Relaxed structures: TiAl3

The amount of Zn in TiAl3 was varied, by putting it in place of one Ti atom (site 2 of 2) in cells of 32 and 16 atoms. In each cell the atoms and the lattice relaxed.

Zn substituting for Ti (site 2 of 2) in TiAl3 (I4/mmm), 12.5% Zn, relaxed in r2SCAN (VASP):
32
Lattice="3.8837 3.8837 0 3.8836 -3.8836 0 1.9419 1.9419 -16.545" pbc="T T T"
Ti 1.942 1.942 -14.605
Ti 5.826 1.942 -14.616
Al 3.884 0 -14.481
Al 3.884 3.884 -14.476
Al 5.824 0.003 -12.436
Al 3.887 1.941 -12.436
Al 7.764 1.943 -12.436
Al 5.827 3.881 -12.436
Al 5.826 1.942 -10.356
Ti 3.884 0 -10.321
Al 1.942 1.942 -10.333
Ti 3.884 3.884 -10.324
Al 5.826 0.038 -8.275
Al 3.922 1.942 -8.275
Al 7.729 1.942 -8.275
Al 5.825 3.846 -8.275
Al 3.884 0 -6.203
Zn 1.942 1.942 -6.172
Ti 5.826 1.942 -6.168
Al 3.884 3.884 -6.203
Al 3.844 -1.942 -4.093
Al 1.942 -0.04 -4.093
Al 5.826 0.04 -4.093
Al 3.924 1.942 -4.093
Al 1.942 1.942 -2.093
Al 5.826 1.942 -2.053
Ti 3.884 0 -1.982
Ti 3.884 3.884 -1.98
Al 3.881 -1.942 -0.012
Al 1.942 -0.003 -0.012
Al 5.826 0.003 -0.012
Al 3.886 1.942 -0.012

Zn substituting for Ti (site 2 of 2) in TiAl3 (I4/mmm), 12.5% Zn, relaxed in PBEsol (VASP):
32
Lattice="3.88 3.88 0 3.8801 -3.8801 0 1.94 1.94 -16.542" pbc="T T T"
Ti 1.94 1.94 -14.606
Ti 5.82 1.94 -14.618
Al 3.88 0 -14.48
Al 3.88 3.88 -14.475
Al 5.819 0.002 -12.434
Al 3.882 1.939 -12.434
Al 7.758 1.941 -12.434
Al 5.821 3.878 -12.434
Al 5.82 1.94 -10.359
Ti 3.88 0 -10.321
Al 1.94 1.94 -10.329
Ti 3.88 3.88 -10.325
Al 5.82 0.039 -8.278
Al 3.919 1.94 -8.278
Al 7.721 1.94 -8.278
Al 5.82 3.841 -8.278
Al 3.88 0 -6.2
Zn 1.94 1.94 -6.177
Ti 5.82 1.94 -6.166
Al 3.88 3.88 -6.2
Al 3.84 -1.94 -4.089
Al 1.94 -0.04 -4.089
Al 5.82 0.04 -4.089
Al 3.921 1.94 -4.089
Al 1.94 1.94 -2.091
Ti 3.88 0 -1.975
Al 5.82 1.94 -2.047
Ti 3.88 3.88 -1.973
Al 3.878 -1.94 -0.01
Al 1.94 -0.002 -0.01
Al 5.82 0.002 -0.01
Al 3.882 1.94 -0.01

Zn substituting for Ti (site 2 of 2) in TiAl3 (I4/mmm), 25% Zn, relaxed in r2SCAN (VASP):
16
Lattice="0 -3.9082 0 -3.9082 0 0 1.9541 -1.9541 -16.3098" pbc="T T T"
Ti -1.954 -1.954 -14.404
Al 0 -3.908 -14.282
Al -1.954 -3.908 -12.251
Al 0 -1.954 -12.251
Al -1.954 -1.954 -10.197
Ti 0 -3.908 -10.109
Al -1.954 -3.908 -8.131
Al 0 -1.954 -8.131
Al 0 -3.908 -6.105
Zn -1.954 -1.954 -6.08
Al -1.954 -3.908 -4.053
Al 0 -1.954 -4.053
Ti 0 -3.908 -2.012
Al -1.954 -1.954 -2.043
Al -1.954 -3.908 -0.032
Al 0 -1.954 -0.032

Zn substituting for Ti (site 2 of 2) in TiAl3 (I4/mmm), 25% Zn, relaxed in PBEsol (VASP):
16
Lattice="0 -3.9051 0 -3.9051 0 0 1.9526 -1.9526 -16.3249" pbc="T T T"
Ti -1.953 -1.953 -14.422
Al 0 -3.905 -14.298
Al -1.953 -3.905 -12.266
Al 0 -1.953 -12.266
Al -1.953 -1.953 -10.213
Ti 0 -3.905 -10.125
Al -1.953 -3.905 -8.152
Al 0 -1.953 -8.152
Al 0 -3.905 -6.109
Zn -1.953 -1.953 -6.088
Al -1.953 -3.905 -4.042
Al 0 -1.953 -4.042
Ti 0 -3.905 -2.005
Al -1.953 -1.953 -2.035
Al -1.953 -3.905 -0.03
Al 0 -1.953 -0.03
